Relaxed structures from a DFT study of a Si dangling bond (backed by two Si and one O) near the interface of HfO2/nitrided SiO2 on Si(001)

They can include metastable forms and reference structures, such as a clean host or a free molecule. Learned potentials proposed many of the starting structures, and made any amorphous part.

A reaction's end (H5Hf33N8O122Si124, net moment 1 μB), relaxed in r2SCAN:
292
Lattice="10.8885 0 0 0 10.8885 0 0.129 1.8907 38.3862" pbc="T T T"
O 0.252 6.112 0.003
O 2.26 8.237 0.047
Si 6.532 1.26 0.291
Si 1.684 2.235 0.253
Si 7.03 7.474 0.32
Si 9.164 9.773 0.324
Si 9.974 4.988 0.351
Si 4.725 10.562 0.415
Si 3.86 4.448 0.505
Si 1.235 7.168 0.811
Si 2.828 0.569 1.514
Si 5.554 3.155 1.502
Si 0.07 3.269 1.637
Si 8.249 5.964 1.636
Si 5.494 8.692 1.644
Si 8.134 0.421 1.769
Si 10.779 8.753 1.763
Si 2.74 5.867 1.985
Si 6.872 4.55 2.927
Si 1.425 10.112 2.936
Si 4.134 1.892 2.986
Si 9.57 1.874 2.967
Si 9.481 7.337 3.12
Si 4.156 7.356 3.077
Si 6.814 9.952 3.143
Si 1.337 4.505 3.213
Si 0.073 0.545 4.348
Si 5.439 0.5 4.39
Si 8.209 3.226 4.35
Si 5.541 5.945 4.357
Si 2.742 8.726 4.365
Si 2.788 3.181 4.456
Si 10.872 5.959 4.455
Si 8.169 8.653 4.513
Si 6.836 1.865 5.715
Si 4.153 4.602 5.733
Si 1.4 7.339 5.739
Si 9.593 10.058 5.734
Si 1.404 1.844 5.801
Si 9.525 4.577 5.788
Si 6.833 7.277 5.83
Si 4.089 10.05 5.778
Si 8.207 0.517 7.08
Si 0.035 3.231 7.134
Si 5.49 3.225 7.096
Si 2.779 5.965 7.08
Si 0.032 8.683 7.105
Si 5.455 8.676 7.136
Si 2.746 0.491 7.171
Si 8.2 5.933 7.178
Si 4.122 1.888 8.49
Si 9.537 1.862 8.475
Si 1.423 4.613 8.464
Si 6.814 4.576 8.49
Si 4.11 7.301 8.488
Si 9.601 7.306 8.501
Si 1.368 10.013 8.494
Si 6.855 10.053 8.469
Si 5.494 0.535 9.846
Si 10.899 0.502 9.83
Si 8.194 3.246 9.829
Si 2.711 8.626 9.823
Si 8.205 8.663 9.824
Si 2.767 3.267 9.854
Si 5.459 5.926 9.854
Si 0.105 5.96 9.875
Si 4.074 10.004 11.099
Si 1.359 1.903 11.159
Si 6.816 1.963 11.223
Si 9.6 4.574 11.172
Si 6.864 7.266 11.174
Si 9.58 9.994 11.194
Si 4.091 4.629 11.284
Si 1.477 7.273 11.315
Si 5.375 8.576 12.424
Si 2.724 11.396 12.424
Si 8.21 11.434 12.438
Si 8.291 5.938 12.541
Si 10.927 3.244 12.595
Si 0.073 8.638 12.593
Si 5.464 3.335 12.666
Si 2.84 5.955 12.809
Si 6.707 10.082 13.541
Si 3.99 1.89 13.828
Si 9.539 1.806 13.887
Si 1.442 10.044 13.861
Si 6.904 4.724 14.023
Si 9.642 7.277 13.99
Si 1.36 4.587 14.101
Si 4.317 7.32 14.185
Si 7.837 8.517 14.73
Si 5.194 11.161 14.946
Si 8.37 3.344 15.207
Si 3.026 8.988 15.23
Si 0.199 11.504 15.201
Si 2.4 2.843 15.287
Si 6.505 6.722 15.339
Si 10.591 5.609 15.496
O 9.516 4.408 15.608
O 4.146 10.115 15.635
O 1.26 1.74 15.778
H 8.005 9.167 16.036
O 5.984 0.984 16.142
H 5.368 4.277 16.274
O 10.366 10.695 16.425
O 7.833 2.743 16.628
H 4.691 4.264 16.589
O 2.271 8.553 16.615
O 7.276 6.719 16.885
O 10.793 5.88 17.11
Si 7.004 1.499 17.246
O 8.001 11.168 17.593
Si 9.409 10.374 17.68
O 2.292 6.251 17.837
O 4.459 7.802 17.821
O 9.243 8.738 17.823
Si 2.828 7.769 17.932
Si 7.974 7.719 18.017
Si 0.869 5.682 18.404
O 6.055 2.003 18.451
O 6.811 8.747 18.466
O 1.389 4.15 18.799
O 4.185 3.925 18.895
O 10.107 11.008 19.004
Si 5.415 8.226 19.063
Si 5.628 3.288 19.31
O 8.283 6.723 19.308
N 2.398 8.323 19.449
N 6.874 4.336 19.59
Si 2.768 4.197 19.681
O 0.26 6.399 19.738
O 2.706 11.07 19.835
O 5.713 6.889 19.948
O 4.816 9.426 19.948
Si 7.011 5.925 20.075
Si 3.214 9.575 20.223
O 8.392 1.915 20.294
Si 9.581 11.758 20.327
O 2.763 5.497 20.61
O 2.825 2.864 20.702
O 0.077 1.693 20.905
O 5.476 2.675 20.923
O 9.779 4.233 21.102
Hf 1.797 7.289 21.206
Hf 7.733 3.535 21.445
O 9.38 10.605 21.43
Hf 9.74 6.34 21.497
O 10.77 8.273 21.588
Hf 1.932 11.537 21.578
N 7.575 5.699 21.678
Si 4.079 2.75 21.751
Si 10.596 3.035 21.875
N 2.685 9.437 21.859
O 8.33 8.215 21.963
Si 9.579 9.208 22.177
O 0.634 5.902 22.321
O 3.608 1.382 22.5
O 1.063 3.334 22.634
O 9.322 2.502 22.732
O 4.076 3.972 22.811
O 2.989 6.755 22.865
O 5.48 8.172 23.039
Hf 7.116 7.145 23.252
O 7 3.406 23.391
Hf 2.15 4.952 23.409
O 1.354 11.309 23.499
O 9.216 6.347 23.66
Hf 3.649 8.539 23.668
O 9.696 9.589 23.755
O 1.448 8.37 24.304
Hf 8.358 2.305 24.545
Hf 3.067 1.272 24.59
O 4.937 2.114 24.63
Hf 5.347 4.129 24.555
O 6.38 5.885 24.763
O 7.099 11.573 24.758
Hf 0.561 9.994 24.944
O 1.084 5.646 24.982
O 3.59 10.275 25.033
O 2.047 3.017 25.052
O 3.606 4.926 25.141
O 7.5 8.296 25.059
O 9.813 11.836 25.075
O 9.907 3.66 25.177
Hf 9.939 5.648 25.342
Hf 8.309 10.098 25.345
O 3.746 7.65 25.505
Hf 0.327 2.293 25.964
Hf 1.946 7.232 26
O 1.492 11.501 26.008
O 9.946 9.487 26.294
O 7.713 2.586 26.44
Hf 5.774 1.416 26.476
Hf 6.917 6.859 26.542
O 5.33 3.598 26.619
O 8.489 5.732 26.635
O 3.653 1.616 26.703
Hf 3.215 3.788 26.843
O 1.431 9.069 26.754
O 10.868 6.699 27.044
Hf 3.062 10.396 27.195
O 5.583 8.193 27.332
O 7.698 10.893 27.273
O 10.224 1.805 27.627
O 1.395 3.241 27.591
O 2.62 5.937 27.636
O 5.094 10.636 27.556
O 5.846 5.767 27.923
O 8.097 8.212 28.001
Hf 10.086 8.491 27.993
Hf 8.288 1.815 28.269
O 6.209 1.954 28.426
Hf 6.569 9.553 28.534
Hf 4.389 7.176 28.617
O 3.084 8.792 28.633
O 1.919 11.231 28.664
O 3.876 3.817 28.84
Hf 5.929 3.918 28.806
Hf 0.896 5.738 28.86
Hf 0.723 1.973 29.195
O 7.92 3.605 29.329
O 10.31 10.027 29.264
O 0.558 7.676 29.357
O 10.699 4.088 29.516
O 5.61 8.317 29.836
Hf 1.526 9.596 29.931
O 9.526 1.706 29.981
O 4.632 6.054 30.327
O 7.367 10.489 30.27
O 2.052 5.673 30.364
O 1.984 2.878 30.599
Hf 3.416 4.377 30.798
O 5.518 3.586 30.888
Hf 9.295 3.7 30.894
O 0.845 11.607 30.935
O 8.807 5.598 31.123
O 3.017 9.796 31.159
Hf 9.723 10.918 31.21
O 0.178 9.279 31.646
Hf 5.469 7.467 31.725
Si 6.696 10.666 31.846
Si 6.038 2.667 32.15
N 5.545 11.956 32.056
O 7.723 2.771 32.303
O 0.142 4.115 32.337
Hf 1.18 2.264 32.394
N 5.713 9.382 32.378
Si 8.465 6.394 32.494
O 9.11 7.901 32.523
N 10.116 1.72 32.602
O 6.888 6.486 32.635
O 0.543 6.68 32.6
Hf 3.996 10.469 32.643
Si 10.708 8.136 32.721
N 8.162 10.978 32.656
O 3.077 3.864 32.814
O 3.989 6.953 32.892
Si 8.584 12.482 33.288
Si 10.88 5.356 33.366
O 5.569 3.442 33.499
O 2.598 12.048 33.486
O 9.282 5.579 33.658
O 2.92 9.487 33.996
Si 4.136 3.88 34.075
O 0.31 8.654 34.167
Si 3.964 6.803 34.493
O 1.039 2.522 34.848
O 0.713 5.053 34.787
Si 1.811 8.631 34.78
O 8.275 1.891 34.87
O 4.245 5.262 34.868
Si 2.493 1.753 35.011
O 2.475 7.172 35.017
O 3.671 2.815 35.211
O 5.135 7.695 35.211
Si 0.439 3.789 35.759
O 9.739 3.71 35.972
O 1.596 9.272 36.235
Si 8.679 2.53 36.321
O 2.511 11.673 36.261
O 4.25 9.713 36.622
Si 5.138 8.353 36.685
Si 2.733 10.199 36.875
O 7.392 3.105 37.149
O 1.217 3.727 37.156
O 6.585 8.741 37.291
O 9.558 12.402 37.258
H 9.599 6.364 37.438
H 4.623 12.101 37.384
O 4.459 7.27 37.656
O 2.919 5.269 38.273
O 8.254 10.487 38.258

A reaction's end (H5Hf33N8O122Si124, net moment 1 μB), relaxed in r2SCAN:
292
Lattice="10.8885 0 0 0 10.8885 0 0.129 1.8907 38.3862" pbc="T T T"
O 0.243 6.129 0.007
O 2.253 8.247 0.045
Si 6.527 1.274 0.29
Si 1.675 2.251 0.256
Si 7.022 7.49 0.327
Si 9.159 9.787 0.33
Si 9.965 5.005 0.357
Si 4.717 10.578 0.419
Si 3.853 4.463 0.511
Si 1.228 7.182 0.815
Si 2.82 0.587 1.519
Si 5.549 3.17 1.505
Si 0.062 3.286 1.642
Si 8.242 5.982 1.645
Si 5.485 8.709 1.65
Si 8.128 0.438 1.773
Si 10.774 8.769 1.769
Si 2.733 5.883 1.991
Si 6.861 4.568 2.933
Si 1.417 10.131 2.942
Si 4.127 1.911 2.99
Si 9.561 1.893 2.973
Si 4.146 7.376 3.083
Si 9.474 7.356 3.127
Si 6.806 9.971 3.148
Si 1.328 4.523 3.218
Si 5.431 0.52 4.395
Si 0.064 0.565 4.355
Si 8.2 3.247 4.357
Si 5.53 5.965 4.364
Si 2.733 8.746 4.374
Si 2.781 3.2 4.461
Si 10.864 5.978 4.462
Si 8.161 8.674 4.519
Si 6.825 1.888 5.72
Si 4.14 4.624 5.741
Si 1.388 7.359 5.746
Si 9.582 10.08 5.742
Si 1.396 1.865 5.807
Si 9.516 4.598 5.796
Si 6.824 7.298 5.836
Si 4.082 10.071 5.786
Si 8.197 0.543 7.086
Si 5.479 3.248 7.102
Si 0.029 3.254 7.141
Si 2.764 5.987 7.091
Si 5.449 8.697 7.143
Si 10.909 8.703 7.112
Si 2.738 0.513 7.178
Si 8.189 5.954 7.186
Si 4.109 1.917 8.498
Si 9.528 1.889 8.48
Si 1.406 4.637 8.481
Si 6.803 4.597 8.5
Si 4.102 7.322 8.492
Si 9.587 7.328 8.513
Si 1.358 10.033 8.498
Si 6.846 10.079 8.475
Si 10.89 0.525 9.829
Si 5.483 0.562 9.847
Si 8.186 3.272 9.838
Si 2.701 8.643 9.825
Si 8.201 8.693 9.834
Si 2.757 3.295 9.869
Si 5.446 5.946 9.862
Si 0.08 5.983 9.898
Si 4.055 10.036 11.093
Si 1.337 1.93 11.163
Si 6.816 1.98 11.224
Si 9.563 4.6 11.212
Si 6.838 7.302 11.177
Si 9.583 10.02 11.204
Si 4.079 4.662 11.304
Si 1.469 7.294 11.324
Si 5.352 8.614 12.419
Si 2.7 11.411 12.418
Si 8.212 11.456 12.446
Si 8.298 6.046 12.541
Si 10.907 3.268 12.606
Si 0.09 8.675 12.603
Si 5.439 3.325 12.653
Si 2.824 5.988 12.834
Si 6.709 10.093 13.535
Si 3.966 1.883 13.807
Si 9.517 1.843 13.901
Si 1.453 10.075 13.881
Si 9.666 7.325 14.001
Si 1.351 4.583 14.116
Si 4.328 7.363 14.184
Si 6.402 4.428 14.566
Si 7.844 8.533 14.731
Si 5.235 11.215 14.942
Si 0.184 11.531 15.206
Si 2.404 2.841 15.306
Si 8.314 3.305 15.299
Si 6.542 6.719 15.337
Si 3.075 9.057 15.252
O 9.36 4.522 15.472
Si 10.555 5.605 15.48
H 5.325 4.055 15.562
O 4.205 10.175 15.68
O 1.247 1.752 15.797
O 6.113 1.098 16.049
H 7.968 9.174 16.048
O 10.328 10.705 16.411
H 3.086 3.317 16.527
O 2.307 8.623 16.627
O 8.066 2.654 16.788
O 7.303 6.72 16.883
O 10.738 5.789 17.108
Si 7.067 1.475 17.276
O 7.957 11.069 17.643
Si 9.406 10.346 17.681
O 2.239 6.288 17.772
O 4.459 7.771 17.829
O 9.267 8.708 17.823
Si 2.824 7.781 17.924
Si 7.993 7.699 18.029
O 6.055 1.98 18.429
Si 0.857 5.669 18.381
O 6.821 8.711 18.484
O 1.418 4.153 18.768
O 4.216 3.927 18.852
O 10.118 10.996 18.99
Si 5.422 8.189 19.069
Si 5.643 3.272 19.29
O 8.3 6.697 19.317
N 2.395 8.321 19.445
Si 2.799 4.206 19.641
N 6.898 4.308 19.578
O 0.26 6.379 19.724
O 2.735 11.061 19.841
O 5.722 6.85 19.948
O 4.826 9.39 19.958
Si 7.024 5.895 20.074
Si 3.226 9.56 20.224
O 8.394 1.882 20.293
Si 9.592 11.734 20.319
O 2.8 5.524 20.545
O 2.84 2.886 20.674
O 0.085 1.672 20.897
O 5.478 2.666 20.907
O 9.788 4.206 21.092
Hf 1.808 7.262 21.191
Hf 7.741 3.507 21.44
O 9.405 10.576 21.42
Hf 9.749 6.313 21.487
O 10.777 8.24 21.59
Hf 1.934 11.512 21.576
Si 4.078 2.752 21.732
N 7.583 5.671 21.678
Si 10.606 3.013 21.87
N 2.691 9.421 21.859
O 8.334 8.195 21.958
Si 9.588 9.181 22.174
O 0.649 5.865 22.301
O 3.599 1.387 22.486
O 1.074 3.306 22.628
O 9.331 2.481 22.728
O 4.081 3.966 22.801
O 2.989 6.729 22.86
O 5.482 8.144 23.037
Hf 7.123 7.124 23.246
O 7.006 3.383 23.386
Hf 2.149 4.927 23.419
O 1.359 11.291 23.497
O 9.227 6.328 23.655
Hf 3.65 8.515 23.664
O 9.702 9.57 23.75
O 1.451 8.352 24.303
Hf 8.365 2.289 24.543
Hf 5.351 4.112 24.546
Hf 3.071 1.257 24.582
O 4.94 2.098 24.621
O 6.387 5.865 24.759
O 7.104 11.556 24.754
Hf 0.566 9.979 24.941
O 2.049 3.004 25.045
O 1.085 5.631 24.984
O 3.592 10.26 25.026
O 3.611 4.909 25.14
O 7.505 8.277 25.054
O 9.82 11.818 25.072
O 9.912 3.644 25.174
Hf 9.939 5.634 25.342
Hf 8.314 10.08 25.338
O 3.748 7.632 25.503
Hf 0.331 2.277 25.963
Hf 1.946 7.221 26
O 1.497 11.488 26.004
O 9.949 9.472 26.291
O 7.72 2.565 26.439
Hf 5.781 1.402 26.469
Hf 6.918 6.844 26.538
O 5.337 3.582 26.612
O 8.489 5.717 26.635
O 3.658 1.604 26.696
Hf 3.221 3.77 26.84
O 1.435 9.059 26.751
O 10.869 6.69 27.043
Hf 3.065 10.386 27.19
O 5.586 8.18 27.327
O 7.704 10.876 27.268
O 5.098 10.623 27.548
O 10.227 1.791 27.627
O 1.401 3.223 27.586
O 2.622 5.928 27.636
O 5.846 5.754 27.92
O 8.099 8.198 28
Hf 10.087 8.483 27.994
Hf 8.291 1.793 28.27
O 6.213 1.938 28.422
Hf 6.572 9.542 28.529
Hf 4.391 7.166 28.613
O 3.087 8.784 28.63
O 1.923 11.223 28.66
O 3.88 3.805 28.837
Hf 5.932 3.902 28.797
Hf 0.9 5.734 28.859
Hf 0.727 1.963 29.195
O 7.924 3.595 29.318
O 10.312 10.021 29.262
O 0.561 7.67 29.356
O 10.7 4.085 29.507
O 5.611 8.309 29.832
Hf 1.53 9.59 29.928
O 9.531 1.702 29.987
O 4.625 6.052 30.328
O 7.366 10.488 30.262
O 2.052 5.661 30.365
O 1.984 2.873 30.599
Hf 3.419 4.368 30.794
O 5.529 3.583 30.883
Hf 9.291 3.704 30.877
O 0.851 11.6 30.933
O 8.805 5.6 31.111
O 3.021 9.793 31.156
Hf 9.729 10.91 31.215
O 0.184 9.271 31.645
Hf 5.466 7.466 31.722
Si 6.696 10.664 31.839
Si 6.048 2.665 32.146
N 5.548 11.956 32.053
O 7.735 2.766 32.3
O 0.131 4.102 32.334
Hf 1.179 2.256 32.395
N 5.712 9.381 32.371
Si 8.464 6.394 32.486
O 9.112 7.899 32.517
N 10.128 1.689 32.621
O 6.887 6.486 32.627
O 0.541 6.669 32.59
Hf 3.997 10.468 32.641
Si 10.712 8.127 32.717
N 8.16 10.973 32.652
O 3.086 3.866 32.811
O 3.99 6.959 32.896
Si 8.588 12.472 33.291
Si 10.875 5.348 33.358
O 5.578 3.443 33.494
O 2.603 12.049 33.487
O 9.277 5.574 33.648
O 2.919 9.485 33.992
Si 4.145 3.882 34.071
O 0.313 8.64 34.165
Si 3.97 6.806 34.497
O 1.045 2.528 34.849
O 0.71 5.055 34.78
Si 1.814 8.629 34.779
O 8.272 1.888 34.872
O 4.256 5.263 34.866
Si 2.499 1.758 35.01
O 2.481 7.172 35.025
O 3.679 2.818 35.208
O 5.138 7.699 35.217
Si 0.438 3.794 35.758
O 9.738 3.712 35.966
O 1.594 9.277 36.23
Si 8.676 2.534 36.32
O 2.512 11.68 36.261
O 4.246 9.72 36.621
Si 5.136 8.362 36.689
Si 2.729 10.205 36.873
O 7.389 3.113 37.149
O 1.212 3.741 37.157
O 6.58 8.753 37.298
O 9.556 12.412 37.262
H 9.587 6.38 37.445
H 4.613 12.114 37.39
O 4.453 7.282 37.661
O 2.91 5.286 38.279
O 8.246 10.504 38.266

A reaction's end (H5Hf33N8O122Si124, net moment 1 μB), relaxed in r2SCAN:
292
Lattice="10.8885 0 0 0 10.8885 0 0.129 1.8907 38.3862" pbc="T T T"
O 0.252 6.112 0.003
O 2.26 8.237 0.047
Si 6.532 1.26 0.291
Si 1.684 2.235 0.253
Si 7.03 7.474 0.32
Si 9.165 9.773 0.324
Si 9.974 4.988 0.351
Si 4.725 10.562 0.415
Si 3.86 4.448 0.505
Si 1.235 7.168 0.811
Si 2.828 0.569 1.514
Si 5.554 3.155 1.502
Si 0.07 3.269 1.637
Si 8.249 5.964 1.637
Si 5.494 8.692 1.644
Si 8.134 0.421 1.769
Si 10.779 8.752 1.764
Si 2.74 5.867 1.985
Si 6.871 4.549 2.928
Si 1.425 10.112 2.936
Si 4.134 1.892 2.986
Si 9.57 1.874 2.968
Si 9.481 7.337 3.121
Si 4.156 7.356 3.077
Si 6.814 9.952 3.143
Si 1.336 4.505 3.213
Si 0.073 0.545 4.349
Si 5.439 0.5 4.391
Si 8.209 3.226 4.351
Si 5.541 5.944 4.357
Si 2.741 8.725 4.365
Si 2.788 3.181 4.456
Si 10.872 5.959 4.455
Si 8.169 8.653 4.514
Si 6.836 1.865 5.716
Si 4.153 4.602 5.733
Si 1.399 7.339 5.739
Si 9.593 10.058 5.734
Si 1.403 1.843 5.801
Si 9.525 4.577 5.788
Si 6.832 7.277 5.831
Si 4.089 10.049 5.779
Si 8.206 0.517 7.081
Si 0.035 3.231 7.135
Si 5.49 3.224 7.096
Si 2.779 5.965 7.08
Si 0.032 8.682 7.105
Si 5.455 8.675 7.136
Si 2.745 0.491 7.171
Si 8.199 5.932 7.178
Si 4.121 1.888 8.49
Si 9.536 1.861 8.475
Si 1.422 4.613 8.464
Si 6.814 4.575 8.491
Si 4.11 7.301 8.488
Si 9.6 7.306 8.502
Si 1.367 10.013 8.495
Si 6.854 10.053 8.47
Si 5.494 0.535 9.846
Si 10.898 0.501 9.83
Si 8.193 3.246 9.829
Si 2.71 8.625 9.824
Si 8.205 8.663 9.824
Si 2.766 3.267 9.854
Si 5.458 5.925 9.854
Si 0.105 5.959 9.876
Si 4.073 10.004 11.099
Si 1.358 1.903 11.16
Si 6.816 1.962 11.223
Si 9.6 4.574 11.173
Si 6.863 7.266 11.174
Si 9.579 9.993 11.194
Si 4.09 4.629 11.284
Si 1.477 7.272 11.316
Si 5.373 8.576 12.423
Si 2.724 11.396 12.425
Si 8.21 11.434 12.439
Si 8.29 5.938 12.541
Si 10.926 3.244 12.595
Si 0.072 8.637 12.594
Si 5.463 3.334 12.666
Si 2.839 5.954 12.809
Si 6.706 10.08 13.54
Si 3.99 1.889 13.83
Si 9.538 1.806 13.888
Si 1.442 10.043 13.861
Si 6.903 4.724 14.022
Si 9.641 7.277 13.991
Si 1.36 4.586 14.102
Si 4.317 7.319 14.183
Si 7.837 8.517 14.731
Si 5.194 11.159 14.945
Si 8.368 3.343 15.207
Si 3.026 8.986 15.229
Si 0.198 11.504 15.201
Si 2.401 2.843 15.29
Si 6.504 6.722 15.338
Si 10.59 5.607 15.497
O 9.513 4.408 15.609
O 4.146 10.113 15.635
O 1.26 1.739 15.778
H 8.002 9.166 16.036
O 5.986 0.978 16.141
H 5.304 4.347 16.258
O 10.365 10.694 16.425
O 7.831 2.741 16.629
O 2.271 8.552 16.614
H 4.683 4.431 16.665
O 7.274 6.718 16.885
O 10.794 5.878 17.11
Si 7.004 1.497 17.246
O 8.002 11.168 17.596
Si 9.409 10.372 17.68
O 2.294 6.249 17.837
O 4.459 7.801 17.82
O 9.243 8.736 17.822
Si 2.828 7.767 17.931
Si 7.973 7.718 18.016
O 6.053 2.001 18.449
Si 0.87 5.681 18.404
O 6.811 8.746 18.467
O 1.39 4.148 18.799
O 4.186 3.924 18.897
O 10.108 11.005 19.004
Si 5.415 8.224 19.063
Si 5.628 3.286 19.31
O 8.283 6.721 19.307
N 2.398 8.321 19.449
N 6.875 4.334 19.589
Si 2.767 4.195 19.683
O 0.261 6.397 19.738
O 2.707 11.068 19.835
O 5.713 6.886 19.946
O 4.816 9.424 19.949
Si 7.011 5.923 20.074
Si 3.214 9.574 20.223
O 8.392 1.914 20.293
Si 9.582 11.756 20.326
O 2.762 5.495 20.611
O 2.825 2.86 20.702
O 0.077 1.691 20.905
O 5.476 2.672 20.923
O 9.78 4.231 21.101
Hf 1.797 7.288 21.206
Hf 7.734 3.533 21.445
O 9.378 10.603 21.429
Hf 9.741 6.339 21.497
O 10.77 8.271 21.587
Hf 1.933 11.537 21.578
N 7.575 5.698 21.677
Si 4.08 2.748 21.751
Si 10.597 3.034 21.875
N 2.685 9.436 21.859
O 8.331 8.213 21.963
Si 9.579 9.207 22.177
O 0.634 5.9 22.321
O 3.61 1.379 22.5
O 1.064 3.333 22.633
O 9.322 2.5 22.732
O 4.077 3.97 22.81
O 2.989 6.754 22.864
O 5.48 8.17 23.038
Hf 7.116 7.143 23.252
O 7.001 3.404 23.391
Hf 2.151 4.951 23.408
O 1.355 11.309 23.498
O 9.216 6.346 23.66
Hf 3.649 8.538 23.668
O 9.697 9.588 23.754
O 1.448 8.368 24.304
Hf 8.358 2.304 24.545
Hf 3.068 1.271 24.59
O 4.938 2.113 24.63
Hf 5.348 4.128 24.555
O 6.381 5.883 24.763
O 7.099 11.571 24.758
Hf 0.562 9.993 24.943
O 1.085 5.644 24.982
O 3.59 10.274 25.033
O 2.047 3.016 25.051
O 3.607 4.925 25.14
O 7.501 8.295 25.059
O 9.814 11.835 25.074
O 9.908 3.658 25.176
Hf 9.94 5.647 25.341
Hf 8.31 10.097 25.344
O 3.747 7.649 25.504
Hf 0.328 2.291 25.964
Hf 1.946 7.231 25.999
O 1.493 11.5 26.008
O 9.947 9.486 26.293
O 7.714 2.584 26.44
Hf 5.775 1.415 26.475
Hf 6.919 6.858 26.542
O 5.331 3.597 26.618
O 8.49 5.731 26.635
O 3.654 1.615 26.703
Hf 3.216 3.787 26.843
O 1.431 9.068 26.754
O 10.869 6.698 27.044
Hf 3.063 10.395 27.195
O 5.584 8.192 27.331
O 7.699 10.891 27.273
O 10.225 1.804 27.627
O 1.396 3.24 27.59
O 2.621 5.936 27.635
O 5.095 10.634 27.555
O 5.848 5.766 27.922
O 8.099 8.211 28.001
Hf 10.088 8.491 27.992
Hf 8.289 1.813 28.269
O 6.211 1.953 28.426
Hf 6.57 9.552 28.533
Hf 4.391 7.175 28.616
O 3.085 8.791 28.632
O 1.92 11.23 28.663
O 3.877 3.815 28.84
Hf 5.93 3.916 28.805
Hf 0.897 5.737 28.86
Hf 0.724 1.972 29.195
O 7.921 3.605 29.327
O 10.311 10.026 29.263
O 0.559 7.675 29.356
O 10.699 4.089 29.515
O 5.611 8.316 29.835
Hf 1.527 9.595 29.93
O 9.528 1.706 29.982
O 4.632 6.054 30.327
O 7.368 10.489 30.268
O 2.053 5.672 30.363
O 1.984 2.878 30.599
Hf 3.417 4.376 30.797
O 5.52 3.585 30.888
Hf 9.295 3.701 30.891
O 0.847 11.606 30.935
O 8.807 5.598 31.122
O 3.018 9.795 31.159
Hf 9.725 10.916 31.21
O 0.179 9.277 31.645
Hf 5.47 7.466 31.724
Si 6.697 10.665 31.845
Si 6.041 2.666 32.149
N 5.547 11.955 32.056
O 7.726 2.77 32.302
O 0.141 4.113 32.337
Hf 1.181 2.262 32.394
N 5.714 9.382 32.377
Si 8.465 6.394 32.494
O 9.111 7.901 32.523
N 10.119 1.714 32.605
O 6.888 6.486 32.634
O 0.543 6.678 32.599
Hf 3.997 10.468 32.642
Si 10.709 8.134 32.721
N 8.163 10.976 32.655
O 3.079 3.864 32.813
O 3.99 6.953 32.892
Si 8.585 12.48 33.288
Si 10.88 5.354 33.365
O 5.572 3.441 33.498
O 2.6 12.047 33.485
O 9.282 5.578 33.657
O 2.921 9.486 33.996
Si 4.138 3.879 34.074
O 0.312 8.652 34.166
Si 3.966 6.802 34.493
O 1.041 2.522 34.848
O 0.713 5.052 34.786
Si 1.813 8.63 34.779
O 8.275 1.889 34.87
O 4.248 5.261 34.868
Si 2.495 1.752 35.011
O 2.477 7.171 35.017
O 3.673 2.815 35.21
O 5.136 7.694 35.212
Si 0.439 3.788 35.759
O 9.74 3.709 35.971
O 1.597 9.271 36.234
Si 8.68 2.528 36.32
O 2.513 11.673 36.261
O 4.251 9.712 36.622
Si 5.138 8.353 36.686
Si 2.734 10.199 36.875
O 7.393 3.105 37.149
O 1.217 3.726 37.156
O 6.586 8.74 37.292
O 9.559 12.401 37.258
H 9.599 6.364 37.438
H 4.623 12.102 37.385
O 4.459 7.269 37.656
O 2.919 5.269 38.273
O 8.255 10.487 38.259
